Relaxed structures from a DFT study of a C dangling bond (backed by three C, a C on a Si site of the top layer) near the interface of SiO2 on the polar faces of 4H-SiC (model 4)

They can include metastable forms and reference structures, such as a clean host or a free molecule. Learned potentials proposed many of the starting structures, and made any amorphous part.

A reaction's end (C92H8O62Si118), relaxed in r2SCAN:
280
Lattice="11.0972 0 0 -0.4268 11.089 0 -0.2095 -0.4619 25.8273" pbc="T T T"
C 8.886 4.117 0.643
C 10.212 9.213 0.551
C 1.646 0.39 0.706
C 9.739 1.12 0.715
C 6.715 1.914 0.686
C 0.763 3.326 0.708
C 7.176 9.961 0.68
C 4.181 10.662 0.736
C 3.77 2.571 0.825
C 5.923 4.713 0.808
C 2.948 5.53 0.775
C -0.043 6.276 0.757
C 8.047 7.029 0.786
C 5.072 7.733 0.821
C 2.182 8.557 0.76
Si 6.316 0.148 1.254
Si 0.352 1.605 1.342
Si 8.453 2.369 1.298
Si 10.595 4.566 1.34
Si 1.681 6.784 1.302
Si 9.77 7.517 1.306
Si 0.805 9.744 1.307
Si 8.919 10.457 1.256
Si 3.35 0.838 1.373
Si 2.481 3.814 1.354
Si 7.629 5.301 1.371
Si 4.646 6.003 1.361
Si 6.771 8.235 1.379
Si 5.446 3.054 1.514
Si 3.842 8.967 1.51
C 6.351 0.126 3.193
C 0.366 1.596 3.231
C 8.473 2.347 3.21
C 10.605 4.555 3.233
C 1.664 6.787 3.216
C 9.767 7.521 3.213
C 0.797 9.723 3.21
C 8.914 10.459 3.179
C 3.357 0.844 3.261
C 5.48 3.057 3.346
C 2.492 3.81 3.252
C 7.628 5.292 3.26
C 4.658 6.014 3.261
C 6.778 8.254 3.262
C 3.812 8.983 3.343
Si 9.752 1.102 3.838
Si -0.051 6.289 3.846
Si 10.186 9.236 3.846
Si 7.205 9.983 3.845
Si 1.644 0.36 3.864
Si 6.782 1.83 3.884
Si 3.761 2.571 3.908
Si 0.785 3.322 3.868
Si 8.906 4.06 3.872
Si 5.928 4.796 3.909
Si 2.934 5.539 3.863
Si 8.065 7.022 3.87
Si 5.088 7.74 3.911
Si 2.078 8.496 3.88
Si 4.231 10.724 3.893
C 9.754 1.101 5.737
C 2.932 5.54 5.75
C -0.055 6.281 5.74
C 10.185 9.24 5.739
C 7.203 9.982 5.744
C 1.647 0.363 5.752
C 6.783 1.835 5.772
C 3.777 2.575 5.779
C 0.788 3.318 5.752
C 8.908 4.054 5.759
C 5.929 4.797 5.782
C 8.059 7.018 5.758
C 5.077 7.752 5.782
C 2.074 8.5 5.761
C 4.225 10.722 5.773
Si 8.058 0.607 6.402
Si 5.072 1.35 6.413
Si 2.069 2.093 6.394
Si 10.183 2.821 6.394
Si 7.207 3.561 6.41
Si 4.213 4.305 6.39
Si 1.222 5.045 6.376
Si 9.336 5.781 6.385
Si 6.351 6.522 6.407
Si 3.36 7.265 6.39
Si 0.366 8.007 6.383
Si 8.479 8.747 6.382
Si 5.503 9.484 6.402
Si 2.51 10.227 6.39
Si 10.607 10.964 6.379
C -0.061 -0.119 8.272
C 8.057 0.608 8.301
C 5.074 1.348 8.306
C 2.075 2.102 8.279
C 10.183 2.819 8.298
C 7.208 3.561 8.306
C 4.217 4.3 8.268
C 1.224 5.043 8.262
C 9.331 5.778 8.278
C 6.339 6.522 8.288
C 3.36 7.265 8.275
C 0.365 8.007 8.279
C 8.475 8.746 8.278
C 5.502 9.484 8.3
C 2.511 10.229 8.282
Si 1.653 0.382 8.889
Si 9.755 1.095 8.938
Si 6.779 1.838 8.944
Si 3.788 2.583 8.906
Si 0.793 3.328 8.917
Si 8.915 4.056 8.934
Si 5.915 4.793 8.912
Si 2.939 5.526 8.882
Si -0.055 6.268 8.886
Si 8.043 7.013 8.893
Si 5.063 7.76 8.919
Si 2.084 8.499 8.893
Si 10.18 9.25 8.892
Si 7.208 9.978 8.937
Si 4.22 10.711 8.935
C 2.944 5.516 10.745
C 1.655 0.393 10.759
C 6.781 1.838 10.839
C 3.793 2.578 10.778
C 0.79 3.335 10.815
C 8.921 4.061 10.843
C 5.909 4.79 10.79
C -0.049 6.267 10.761
C 8.037 7.011 10.765
C 5.058 7.764 10.816
C 2.083 8.496 10.774
C 10.185 9.254 10.776
C 7.209 9.978 10.845
C 4.221 10.704 10.838
C 9.748 1.09 10.856
Si 9.761 7.508 11.33
Si 3.373 0.876 11.428
Si 0.367 1.609 11.407
Si 2.524 3.793 11.433
Si 7.607 5.284 11.421
Si 4.628 6.024 11.398
Si 1.673 6.744 11.356
Si 6.775 8.25 11.435
Si 0.81 9.754 11.352
Si 6.351 0.122 11.481
Si 8.48 2.343 11.497
Si 5.477 3.063 11.465
Si 10.628 4.579 11.493
Si 3.766 8.979 11.48
Si 8.911 10.443 11.514
C 1.708 6.693 13.2
C 9.757 7.508 13.151
C 0.851 9.803 13.209
C 0.367 1.612 13.299
C 7.573 5.271 13.306
C 4.609 6.023 13.275
C 6.782 8.244 13.332
C 6.341 0.128 13.392
C 3.422 1.062 13.368
C 8.473 2.353 13.431
C 5.296 3.006 13.391
C 2.663 3.65 13.354
C 10.659 4.605 13.502
C 3.743 8.979 13.461
C 8.917 10.411 13.558
Si 1.715 0.43 13.746
C 3.788 2.572 13.759
Si 8.102 7.011 13.826
Si 5.813 4.755 13.912
Si 2.944 5.447 13.888
Si 0.014 6.476 13.934
Si 5.091 7.7 13.939
Si 1.918 8.418 13.93
Si 10.347 9.1 13.948
Si 9.783 1.097 13.997
Si 6.717 1.876 14.024
Si 0.891 3.311 13.964
Si 8.869 4.113 14.026
Si 4.178 10.766 13.968
Si 7.119 9.941 14.072
C 0.39 8.018 15.158
O 8.437 6.98 15.441
O 5.667 4.907 15.543
O 2.822 5.483 15.523
O 1.586 0.507 15.573
O 10.108 1.14 15.649
O 0.857 3.065 15.635
O 5.359 7.507 15.562
O 4.165 10.685 15.634
O 6.942 1.905 15.656
O 8.619 4.347 15.658
O 6.705 9.88 15.7
H 2.457 0.435 16.009
Si 0.423 1.639 16.235
H 0.392 8.057 16.24
Si 8.457 5.746 16.497
Si 5.612 6.209 16.52
Si 5.392 10.225 16.622
Si 2.9 5.517 17.128
Si 6.697 1.854 17.244
O 7.05 6.029 17.311
O 9.788 5.743 17.407
O 1.447 6.13 17.547
O 4.316 6.266 17.502
O 6.165 0.378 17.585
O 5.534 2.905 17.603
O 0.617 1.465 17.794
O 4.819 9.199 17.764
O 3.168 4.123 17.913
O 8.007 1.987 18.211
Si -0.024 6.222 18.241
O -0.37 7.775 18.583
Si 4.451 3.455 18.661
O 10.499 10.397 19.144
Si 0.235 0.885 19.268
Si 4.56 9.629 19.321
O 3.902 -0.263 19.462
O 3.739 2.283 19.474
O 0.053 5.247 19.555
Si -0.026 8.958 19.628
O 5.354 4.335 19.703
O 10.108 1.8 19.803
Si 8.48 1.97 19.776
O 1.577 9.008 19.755
O 5.944 10.026 19.997
O 1.578 0.952 20.161
Si 3.202 0.981 20.211
O 2.258 6.475 20.238
O 4.025 8.381 20.21
O 7.898 3.382 20.362
Si 2.524 8.028 20.632
O 7.965 0.76 20.737
Si 1.091 5.461 20.761
Si 6.423 3.896 20.854
O 8.237 9.264 20.925
O 10.572 8.51 21.101
Si 7.058 10.344 21.083
O 1.817 4.159 21.404
O 5.804 2.595 21.584
O 8.58 6.749 21.727
O 3.651 1.089 21.77
Si 9.145 8.264 21.802
O 6.545 5.139 21.877
O 0.395 6.185 22.032
O 2.134 8.223 22.208
Si 4.579 2.17 22.527
O 6.546 10.071 22.599
Si 7.493 6.105 22.752
Si 2.45 4.379 22.903
O 3.798 3.524 22.951
Si 1.385 7.031 23.035
O 2.613 5.961 23.3
O 6.636 7.377 23.372
O 9.177 8.576 23.405
Si 6.244 8.944 23.733
O 5.211 1.544 23.887
O 8.242 5.174 23.889
O 4.636 9.029 23.943
O 7.658 2.548 24.044
O 2.969 -0.347 24.137
O 1 1.435 24.104
O 10.125 3.255 24.088
O 1.476 3.929 24.084
O -0.022 10.064 24.07
O 0.319 7.471 24.172
Si 10.367 8.687 24.515
Si 8.657 3.73 24.579
Si 1.473 0.005 24.678
Si 0.476 2.847 24.691
Si 6.279 2.277 24.864
Si 3.465 9.624 24.873
O 7.036 9.466 25.05
O 5.749 3.838 25.215
O 2.45 8.327 25.194
H 9.535 0.669 25.443
H 2.776 5.078 25.512
H -0.257 5.796 25.49
H 7.798 6.566 25.523
H 3.625 2.122 25.559
H 4.803 7.275 25.555

A reaction's end (C92H8O62Si118), relaxed in r2SCAN:
280
Lattice="11.0972 0 0 -0.4268 11.089 0 -0.2095 -0.4619 25.8273" pbc="T T T"
C 8.882 4.116 0.638
C 10.211 9.209 0.551
C 1.643 0.388 0.704
C 9.735 1.118 0.713
C 6.71 1.912 0.681
C 0.758 3.324 0.706
C 7.173 9.959 0.68
C 4.177 10.661 0.734
C 3.765 2.57 0.822
C 5.918 4.711 0.804
C 2.943 5.529 0.772
C -0.047 6.274 0.755
C 8.043 7.027 0.783
C 5.068 7.732 0.819
C 2.179 8.556 0.758
Si 6.312 0.147 1.253
Si 0.348 1.603 1.341
Si 8.448 2.367 1.295
Si 10.591 4.565 1.338
Si 1.677 6.783 1.301
Si 9.767 7.515 1.306
Si 0.802 9.742 1.308
Si 8.917 10.454 1.254
Si 3.346 0.837 1.372
Si 2.476 3.813 1.352
Si 7.624 5.3 1.368
Si 4.641 6.002 1.358
Si 6.768 8.233 1.378
Si 5.442 3.052 1.511
Si 3.839 8.966 1.509
C 6.347 0.125 3.191
C 0.361 1.595 3.229
C 8.468 2.346 3.206
C 2.487 3.809 3.249
C 10.6 4.554 3.231
C 1.66 6.787 3.214
C 9.762 7.52 3.212
C 0.793 9.722 3.209
C 8.909 10.458 3.177
C 3.352 0.842 3.259
C 5.474 3.056 3.343
C 7.622 5.29 3.256
C 4.653 6.013 3.259
C 6.773 8.252 3.26
C 3.807 8.982 3.341
Si 9.748 1.101 3.837
Si -0.056 6.288 3.845
Si 10.181 9.235 3.845
Si 7.2 9.982 3.843
Si 1.64 0.359 3.864
Si 6.777 1.829 3.882
Si 3.756 2.57 3.906
Si 0.78 3.321 3.867
Si 8.901 4.059 3.87
Si 5.922 4.795 3.907
Si 2.929 5.538 3.862
Si 8.06 7.021 3.869
Si 5.082 7.739 3.91
Si 2.073 8.495 3.88
Si 4.226 10.723 3.892
C 9.748 1.101 5.735
C 2.926 5.54 5.748
C -0.061 6.28 5.738
C 10.18 9.239 5.737
C 7.198 9.981 5.742
C 1.642 0.362 5.751
C 6.776 1.834 5.77
C 3.771 2.574 5.777
C 0.782 3.318 5.75
C 8.902 4.053 5.757
C 5.922 4.796 5.78
C 8.053 7.017 5.756
C 5.071 7.751 5.78
C 2.068 8.499 5.76
C 4.22 10.721 5.771
Si 8.053 0.606 6.4
Si 5.066 1.349 6.412
Si 2.063 2.092 6.394
Si 10.177 2.821 6.393
Si 7.201 3.56 6.407
Si 4.206 4.304 6.389
Si 1.216 5.044 6.375
Si 9.331 5.78 6.383
Si 6.345 6.522 6.404
Si 3.354 7.264 6.389
Si 0.36 8.006 6.383
Si 8.474 8.747 6.381
Si 5.497 9.484 6.402
Si 2.504 10.226 6.391
Si 10.602 10.963 6.379
C -0.066 -0.119 8.271
C 8.05 0.607 8.296
C 5.065 1.347 8.304
C 2.067 2.101 8.278
C 10.176 2.82 8.296
C 7.201 3.561 8.304
C 4.21 4.298 8.268
C 1.217 5.043 8.261
C 9.324 5.779 8.276
C 6.333 6.523 8.286
C 3.353 7.264 8.274
C 0.359 8.007 8.278
C 8.469 8.746 8.276
C 5.495 9.484 8.3
C 2.505 10.228 8.281
Si 1.647 0.381 8.894
Si 9.749 1.094 8.937
Si 6.771 1.836 8.939
Si 3.779 2.58 8.908
Si 0.787 3.328 8.918
Si 8.91 4.057 8.931
Si 5.907 4.793 8.906
Si 2.931 5.526 8.882
Si -0.061 6.268 8.887
Si 8.037 7.015 8.89
Si 5.055 7.76 8.917
Si 2.077 8.5 8.894
Si 10.175 9.251 8.895
Si 7.202 9.978 8.934
Si 4.21 10.711 8.938
C 2.935 5.515 10.746
C 1.649 0.393 10.758
C 9.741 1.091 10.847
C 6.772 1.835 10.833
C 3.783 2.575 10.78
C 0.782 3.335 10.812
C 8.913 4.063 10.84
C 5.901 4.79 10.788
C -0.057 6.267 10.763
C 8.031 7.013 10.764
C 5.051 7.764 10.818
C 2.075 8.495 10.774
C 10.179 9.255 10.777
C 7.204 9.979 10.841
C 4.21 10.704 10.84
Si 9.757 7.512 11.333
Si 0.362 1.605 11.416
Si 5.468 3.055 11.447
Si 2.512 3.79 11.435
Si 7.603 5.287 11.408
Si 4.616 6.025 11.386
Si 1.664 6.746 11.358
Si 6.77 8.254 11.43
Si 0.806 9.76 11.364
Si 6.342 0.116 11.478
Si 3.355 0.873 11.452
Si 8.474 2.341 11.486
Si 10.623 4.577 11.496
Si 3.753 8.981 11.48
Si 8.908 10.446 11.516
C 1.698 6.69 13.204
C 9.746 7.507 13.156
C 0.846 9.802 13.208
C 0.352 1.612 13.279
C 7.562 5.273 13.31
C 4.6 6.016 13.281
C 6.774 8.248 13.331
C 6.334 0.121 13.389
C 3.4 1.051 13.379
C 8.456 2.356 13.41
C 5.281 2.993 13.391
C 2.652 3.648 13.356
C 10.646 4.603 13.51
C 3.733 8.973 13.461
C 8.913 10.416 13.553
C 3.775 2.568 13.762
Si 5.81 4.737 13.805
Si 8.095 7.022 13.825
Si 1.681 0.426 13.886
Si 2.919 5.439 13.885
Si 0.002 6.472 13.941
Si 5.081 7.707 13.909
Si 1.899 8.425 13.933
Si 10.35 9.108 13.948
Si 9.779 1.111 14.004
Si 6.72 1.86 13.994
Si 0.877 3.285 13.979
Si 8.864 4.101 14.02
Si 4.161 10.77 13.981
Si 7.127 9.949 14.072
C 0.378 8.009 15.161
O 1.464 0.437 15.533
O 2.848 5.489 15.532
O 8.404 6.984 15.45
O 5.378 7.457 15.534
O 10.029 1.222 15.643
O 6.939 1.922 15.637
O 0.853 3.034 15.628
O 5.577 4.851 15.584
O 4.219 10.65 15.627
O 8.563 4.346 15.654
O 6.746 9.881 15.713
H 5.585 4.003 16.116
Si 0.45 1.545 16.175
H 0.383 8.069 16.243
Si 8.451 5.744 16.488
Si 5.58 6.279 16.589
Si 5.421 10.232 16.62
Si 2.864 5.511 17.134
Si 6.723 1.852 17.224
O 7.018 5.994 17.302
O 9.755 5.733 17.422
O 5.557 2.995 17.462
O 1.413 6.101 17.547
O 4.278 6.291 17.532
O 6.153 0.405 17.59
O 0.542 1.471 17.766
O 4.892 9.176 17.759
O 3.194 4.124 17.911
O 7.986 2.023 18.228
Si -0.053 6.207 18.256
Si 4.48 3.44 18.627
O -0.389 7.758 18.599
Si 0.244 0.881 19.227
O 10.512 10.386 19.157
Si 4.588 9.58 19.317
O 3.852 2.198 19.379
O 3.927 -0.326 19.483
O 0.03 5.227 19.563
Si -0.018 8.949 19.631
O 5.408 4.296 19.658
O 1.587 8.974 19.737
O 10.113 1.771 19.824
Si 8.496 1.966 19.789
O 5.969 9.965 20.002
O 1.612 0.967 20.094
Si 3.229 0.952 20.166
O 2.25 6.439 20.224
O 4.038 8.313 20.172
O 7.932 3.382 20.388
Si 2.532 7.993 20.612
O 7.934 0.759 20.725
Si 1.079 5.437 20.763
Si 6.45 3.89 20.854
O 8.272 9.286 20.939
O -0.505 8.498 21.11
Si 7.067 10.336 21.087
O 1.81 4.138 21.403
O 5.812 2.601 21.581
O 3.654 1.109 21.73
O 8.578 6.756 21.718
Si 9.162 8.264 21.807
O 6.543 5.152 21.852
O 0.394 6.169 22.033
O 2.15 8.199 22.188
Si 4.581 2.169 22.515
O 6.549 10.068 22.6
Si 7.491 6.109 22.742
O 3.802 3.522 22.942
Si 2.448 4.367 22.901
Si 1.39 7.022 23.028
O 2.614 5.948 23.295
O 6.63 7.377 23.364
O 9.181 8.561 23.412
Si 6.241 8.943 23.733
O 5.209 1.539 23.874
O 8.234 5.171 23.876
O 4.633 9.031 23.939
O 7.654 2.547 24.04
O 2.967 -0.344 24.133
O 0.987 1.428 24.101
O 10.123 3.26 24.084
O 1.48 3.917 24.084
O -0.019 10.056 24.067
O 0.328 7.466 24.166
Si 10.374 8.68 24.518
Si 8.652 3.729 24.574
Si 1.47 0.003 24.677
Si 0.47 2.842 24.691
Si 6.273 2.273 24.859
Si 3.462 9.626 24.872
O 7.034 9.46 25.05
O 5.742 3.834 25.21
O 2.448 8.329 25.192
H 9.532 0.667 25.44
H 2.771 5.077 25.51
H -0.261 5.794 25.487
H 7.795 6.566 25.52
H 3.62 2.12 25.556
H 4.799 7.274 25.553

A reaction's end (C92H8O62Si118), relaxed in r2SCAN:
280
Lattice="11.0972 0 0 -0.4268 11.089 0 -0.2095 -0.4619 25.8273" pbc="T T T"
C 8.885 4.119 0.643
C 10.213 9.213 0.552
C 1.645 0.391 0.709
C 9.738 1.121 0.717
C 6.713 1.916 0.687
C 0.762 3.328 0.71
C 7.176 9.962 0.681
C 4.181 10.664 0.74
C 3.769 2.573 0.828
C 5.922 4.714 0.809
C 2.947 5.532 0.777
C -0.043 6.277 0.76
C 8.047 7.03 0.788
C 5.072 7.734 0.824
C 2.183 8.559 0.763
Si 6.316 0.15 1.254
Si 0.351 1.606 1.343
Si 8.452 2.37 1.297
Si 10.594 4.568 1.34
Si 1.681 6.786 1.303
Si 9.77 7.519 1.307
Si 0.805 9.745 1.309
Si 8.921 10.457 1.256
Si 3.349 0.84 1.375
Si 2.48 3.816 1.354
Si 7.629 5.302 1.371
Si 4.646 6.005 1.361
Si 6.772 8.237 1.38
Si 5.446 3.055 1.515
Si 3.843 8.969 1.513
C 6.352 0.127 3.195
C 0.366 1.598 3.233
C 8.473 2.349 3.211
C 10.605 4.557 3.235
C 1.665 6.789 3.219
C 9.767 7.523 3.216
C 0.797 9.724 3.213
C 8.914 10.46 3.181
C 3.357 0.845 3.265
C 5.479 3.059 3.349
C 2.492 3.812 3.254
C 7.627 5.293 3.262
C 4.658 6.016 3.264
C 6.778 8.255 3.264
C 3.812 8.985 3.347
Si 9.752 1.103 3.839
Si -0.051 6.29 3.846
Si 10.186 9.238 3.848
Si 7.205 9.985 3.846
Si 1.644 0.361 3.865
Si 6.782 1.832 3.884
Si 3.761 2.572 3.91
Si 0.785 3.324 3.868
Si 8.906 4.061 3.872
Si 5.928 4.798 3.91
Si 2.934 5.541 3.864
Si 8.064 7.024 3.872
Si 5.088 7.742 3.913
Si 2.078 8.497 3.882
Si 4.231 10.725 3.893
C 9.754 1.103 5.741
C -0.055 6.283 5.741
C 10.185 9.242 5.742
C 7.203 9.984 5.747
C 1.648 0.364 5.755
C 6.783 1.836 5.774
C 3.778 2.577 5.783
C 0.788 3.32 5.754
C 8.908 4.055 5.761
C 5.928 4.799 5.785
C 2.932 5.542 5.752
C 8.058 7.019 5.761
C 5.077 7.753 5.786
C 2.074 8.501 5.764
C 4.226 10.723 5.776
Si 8.058 0.609 6.404
Si 5.073 1.351 6.413
Si 2.068 2.094 6.395
Si 10.184 2.823 6.396
Si 7.208 3.563 6.409
Si 4.213 4.307 6.391
Si 1.222 5.047 6.375
Si 9.336 5.782 6.385
Si 6.351 6.523 6.409
Si 3.36 7.266 6.392
Si 0.366 8.008 6.385
Si 8.479 8.749 6.384
Si 5.503 9.487 6.405
Si 2.51 10.228 6.392
Si 10.609 10.966 6.382
C -0.058 -0.116 8.278
C 8.056 0.61 8.303
C 5.075 1.347 8.308
C 2.073 2.103 8.281
C 10.185 2.821 8.302
C 7.209 3.563 8.308
C 4.217 4.302 8.272
C 1.223 5.046 8.262
C 9.331 5.781 8.279
C 6.339 6.523 8.294
C 3.36 7.264 8.28
C 0.365 8.009 8.281
C 8.475 8.748 8.28
C 5.501 9.487 8.307
C 2.512 10.23 8.284
Si 1.656 0.38 8.896
Si 9.755 1.096 8.94
Si 6.781 1.842 8.943
Si 3.788 2.582 8.899
Si 0.793 3.334 8.918
Si 8.918 4.06 8.936
Si 5.918 4.792 8.913
Si 2.935 5.528 8.883
Si -0.056 6.271 8.889
Si 8.044 7.016 8.895
Si 5.062 7.762 8.922
Si 2.083 8.5 8.897
Si 10.181 9.252 8.898
Si 7.209 9.979 8.939
Si 4.215 10.711 8.94
C 1.662 0.393 10.767
C 9.749 1.093 10.849
C 6.781 1.844 10.842
C 3.792 2.576 10.771
C 0.792 3.341 10.816
C 8.922 4.065 10.842
C 5.911 4.786 10.797
C 2.938 5.514 10.751
C -0.051 6.271 10.763
C 8.038 7.014 10.765
C 5.057 7.765 10.818
C 2.083 8.496 10.775
C 10.186 9.257 10.778
C 7.21 9.981 10.844
C 4.214 10.705 10.848
Si 9.762 7.513 11.336
Si 3.367 0.881 11.438
Si 0.368 1.608 11.418
Si 5.471 3.06 11.448
Si 2.524 3.788 11.418
Si 7.612 5.288 11.421
Si 4.626 6.027 11.4
Si 1.667 6.75 11.359
Si 6.776 8.252 11.436
Si 0.811 9.756 11.366
Si 6.353 0.12 11.486
Si 8.485 2.345 11.495
Si 10.627 4.584 11.498
Si 3.762 8.976 11.487
Si 8.915 10.447 11.521
C 1.702 6.698 13.202
C 9.755 7.511 13.154
C 0.852 9.803 13.209
C 0.354 1.613 13.276
C 2.636 3.67 13.321
C 7.573 5.276 13.304
C 4.606 6.03 13.271
C 6.783 8.244 13.329
C 6.351 0.122 13.386
C 3.404 1.031 13.357
C 8.467 2.358 13.419
C 5.317 3.013 13.366
C 10.655 4.608 13.507
C 3.741 8.977 13.465
C 8.922 10.417 13.554
C 3.78 2.578 13.789
Si 8.103 7.015 13.83
Si 1.671 0.422 13.877
Si 5.818 4.775 13.901
Si 2.937 5.463 13.88
Si 0.007 6.479 13.945
Si 5.092 7.707 13.939
Si 1.907 8.427 13.938
Si 9.783 1.111 14.012
Si 6.734 1.861 14.014
Si 0.865 3.287 13.97
Si 8.867 4.112 14.028
Si 10.354 9.106 13.95
Si 4.191 10.758 13.981
Si 7.138 9.938 14.072
H 3.763 2.593 14.882
C 0.387 8.015 15.162
O 8.428 6.976 15.444
O 1.499 0.449 15.526
O 5.649 4.891 15.532
O 2.814 5.436 15.512
O 10.057 1.218 15.646
O 6.918 1.918 15.644
O 0.891 3.025 15.616
O 5.363 7.496 15.556
O 4.245 10.683 15.625
O 8.603 4.345 15.654
O 6.756 9.858 15.699
Si 0.473 1.544 16.185
H 0.392 8.071 16.243
Si 8.448 5.739 16.499
Si 5.6 6.198 16.515
Si 5.441 10.211 16.623
Si 2.885 5.494 17.122
Si 6.711 1.848 17.242
O 7.034 6.012 17.306
O 9.773 5.737 17.412
O 1.432 6.103 17.532
O 4.296 6.259 17.483
O 6.25 0.352 17.589
O 5.499 2.855 17.58
O 0.578 1.466 17.773
O 4.852 9.189 17.759
O 3.173 4.104 17.903
O 8.006 2.043 18.212
Si -0.034 6.21 18.24
O -0.363 7.766 18.576
Si 4.45 3.431 18.658
O 10.487 10.387 19.139
Si 0.233 0.879 19.235
Si 4.57 9.616 19.313
O 3.93 -0.263 19.464
O 3.734 2.289 19.502
O 0.04 5.239 19.556
Si -0.026 8.957 19.617
O 5.38 4.316 19.675
O 1.576 9.011 19.75
O 10.108 1.785 19.812
Si 8.489 1.977 19.776
O 5.954 9.982 20.005
O 1.576 0.933 20.141
Si 3.196 0.967 20.204
O 2.243 6.47 20.23
O 4.019 8.363 20.188
O 7.912 3.383 20.389
Si 2.518 8.024 20.62
O 7.94 0.763 20.717
Si 1.08 5.455 20.76
Si 6.428 3.892 20.852
O 8.256 9.281 20.936
O 10.577 8.492 21.091
Si 7.061 10.345 21.081
O 1.81 4.156 21.404
O 5.796 2.598 21.585
O 8.572 6.752 21.721
O 3.642 1.077 21.77
Si 9.152 8.262 21.798
O 6.535 5.142 21.871
O 0.39 6.178 22.036
O 2.136 8.217 22.2
Si 4.57 2.161 22.521
O 6.551 10.076 22.601
Si 7.485 6.106 22.745
Si 2.445 4.375 22.901
O 3.787 3.513 22.955
Si 1.387 7.027 23.029
O 2.614 5.957 23.297
O 6.634 7.38 23.372
O 9.186 8.564 23.405
Si 6.247 8.949 23.732
O 5.207 1.542 23.886
O 8.235 5.175 23.885
O 4.64 9.034 23.948
O 7.655 2.549 24.047
O 2.97 -0.344 24.143
O 0.998 1.436 24.109
O 10.122 3.256 24.091
O 1.472 3.933 24.087
O -0.021 10.064 24.074
O 0.331 7.471 24.175
Si 10.373 8.683 24.514
Si 8.653 3.733 24.576
Si 1.473 0.007 24.68
Si 0.474 2.849 24.692
Si 6.274 2.277 24.861
Si 3.467 9.627 24.876
O 7.041 9.466 25.052
O 5.745 3.838 25.217
O 2.454 8.329 25.201
H 9.536 0.67 25.444
H 2.775 5.08 25.514
H -0.256 5.799 25.492
H 7.799 6.568 25.524
H 3.624 2.122 25.562
H 4.804 7.278 25.558
